Relaxed structures: I4/mmm Bi2O2Se(103) on Ibam SiS2(110)

4 cells of Bi2O2Se(103) on 4 of SiS2(110), with [3-3-1] along [1-1-3]; the film is strained by −2.9% and −4.5% in the plane and +4.7% along its normal. The learned potential PET-MAD placed the film on the substrate, for up to three pairs of terminations. DFT then relaxed up to 6 Å on each side of the interface, with the rest of the substrate held and the rest of the film rigid, and the same atoms of each slab alone.

The strained slab of I4/mmm Bi2O2Se(103) alone (64 Bi, 64 O and 32 Se atoms), relaxed in r2SCAN+rVV10:
160
Lattice="-8.2868 5.5059 0 -5.5245 -11.0119 0 0 0 35.84" pbc="T T F"
O -7.947 -6.404 6.854
O -4.494 -5.027 6.854
O -9.329 1.855 6.854
O -5.875 3.232 6.855
Bi -12.313 -5.517 7.591
Bi -8.86 -4.141 7.591
Bi -5.407 -2.764 7.59
Bi -1.954 -1.387 7.59
Se -6.566 -9.685 7.823
Bi -9.408 -7.805 7.753
Bi -5.955 -6.428 7.752
Se -11.399 -2.803 7.823
Se -7.947 -1.426 7.823
Se -4.494 -0.049 7.823
Bi -10.789 0.454 7.752
Bi -7.337 1.83 7.752
O -10.16 -5.882 8.461
O -6.707 -4.505 8.461
O -3.254 -3.129 8.46
O -8.089 3.754 8.461
O -12.375 -5.342 9.797
O -8.921 -3.965 9.796
O -5.469 -2.588 9.796
O -2.016 -1.212 9.796
Bi -4.942 -8.724 10.448
Bi -9.776 -1.842 10.448
Bi -6.323 -0.465 10.448
Bi -2.871 0.911 10.449
Se -7.61 -7.141 10.529
Se -4.157 -5.764 10.528
Se -8.991 1.118 10.528
Se -5.538 2.495 10.529
Bi -10.303 -5.529 10.713
Bi -6.85 -4.152 10.713
Bi -3.397 -2.776 10.713
Bi -8.231 4.106 10.713
O -6.297 -10.355 11.375
O -11.131 -3.473 11.375
O -7.678 -2.096 11.375
O -4.225 -0.72 11.376
O -5.087 -8.373 12.728
O -9.92 -1.491 12.728
O -6.468 -0.115 12.728
O -3.015 1.262 12.728
Bi -9.389 -7.673 13.405
Bi -5.936 -6.296 13.405
Bi -2.484 -4.92 13.405
Bi -7.318 1.963 13.405
Se -12.063 -6.073 13.506
Se -8.61 -4.696 13.506
Se -5.157 -3.32 13.506
Se -1.704 -1.943 13.506
Bi -6.447 -9.975 13.613
Bi -11.281 -3.092 13.613
Bi -7.828 -1.716 13.613
Bi -4.375 -0.339 13.613
O -7.298 -7.899 14.287
O -3.845 -6.522 14.287
O -8.679 0.36 14.287
O -5.226 1.736 14.287
O -9.526 -7.347 15.671
O -6.073 -5.971 15.671
O -2.62 -4.594 15.671
O -7.454 2.288 15.671
Bi -10.376 -5.269 16.349
Bi -6.923 -3.893 16.349
Bi -3.47 -2.517 16.349
Bi -8.304 4.366 16.349
Se -4.762 -9.176 16.449
Se -9.596 -2.293 16.449
Se -6.143 -0.917 16.449
Se -2.691 0.46 16.449
Bi -7.434 -7.571 16.555
Bi -3.981 -6.195 16.555
Bi -8.815 0.687 16.555
Bi -5.362 2.064 16.555
O -11.737 -6.872 17.23
O -8.285 -5.496 17.23
O -4.832 -4.119 17.23
O -1.379 -2.743 17.23
O -10.512 -4.944 18.614
O -7.059 -3.567 18.614
O -3.606 -2.191 18.614
O -8.44 4.691 18.614
Bi -6.528 -9.749 19.291
Bi -11.362 -2.866 19.291
Bi -7.909 -1.49 19.291
Bi -4.457 -0.113 19.291
Se -9.202 -8.149 19.392
Se -5.749 -6.773 19.392
Se -10.583 0.11 19.392
Se -7.13 1.486 19.392
Bi -11.873 -6.545 19.498
Bi -8.42 -5.168 19.498
Bi -4.967 -3.792 19.498
Bi -1.514 -2.415 19.498
O -12.724 -4.469 20.173
O -9.271 -3.093 20.173
O -5.818 -1.716 20.173
O -2.365 -0.34 20.173
O -6.665 -9.423 21.557
O -11.498 -2.541 21.557
O -8.046 -1.164 21.557
O -4.593 0.212 21.557
Bi -7.515 -7.346 22.235
Bi -4.062 -5.969 22.235
Bi -8.896 0.913 22.235
Bi -5.443 2.29 22.235
Se -10.188 -5.746 22.335
Se -6.735 -4.37 22.335
Se -3.282 -2.993 22.335
Se -8.116 3.889 22.335
Bi -12.859 -4.142 22.442
Bi -9.406 -2.765 22.442
Bi -5.953 -1.389 22.442
Bi -2.501 -0.012 22.442
O -5.423 -7.572 23.116
O -10.257 -0.69 23.116
O -6.804 0.687 23.116
O -3.352 2.063 23.116
O -7.668 -6.968 24.471
O -4.216 -5.592 24.471
O -9.049 1.291 24.471
O -5.597 2.667 24.471
Bi -11.955 -6.279 25.1
Bi -8.502 -4.903 25.1
Bi -5.05 -3.526 25.1
Bi -1.597 -2.15 25.1
Se -6.35 -10.198 25.291
Se -11.184 -3.316 25.291
Se -7.731 -1.939 25.291
Se -4.278 -0.563 25.291
Bi -9.022 -8.582 25.423
Bi -5.569 -7.206 25.423
Bi -10.403 -0.323 25.423
Bi -6.95 1.053 25.423
O -9.881 -6.473 26.026
O -6.428 -5.097 26.026
O -2.975 -3.72 26.026
O -7.809 3.162 26.026
O -12.092 -5.948 27.381
O -8.639 -4.572 27.381
O -5.186 -3.195 27.381
O -1.733 -1.819 27.381
Se -7.39 -7.678 28.001
Se -3.937 -6.301 28.001
Bi -12.858 -3.995 28.047
Bi -9.406 -2.618 28.047
Bi -5.953 -1.242 28.047
Bi -2.5 0.134 28.047
Se -8.771 0.581 28.001
Se -5.318 1.958 28.001
Bi -9.961 -6.264 28.241
Bi -6.508 -4.887 28.241
Bi -3.056 -3.511 28.241
Bi -7.889 3.372 28.241
O -10.847 -4.064 28.936
O -7.394 -2.688 28.936
O -3.941 -1.311 28.936
O -0.488 0.065 28.936
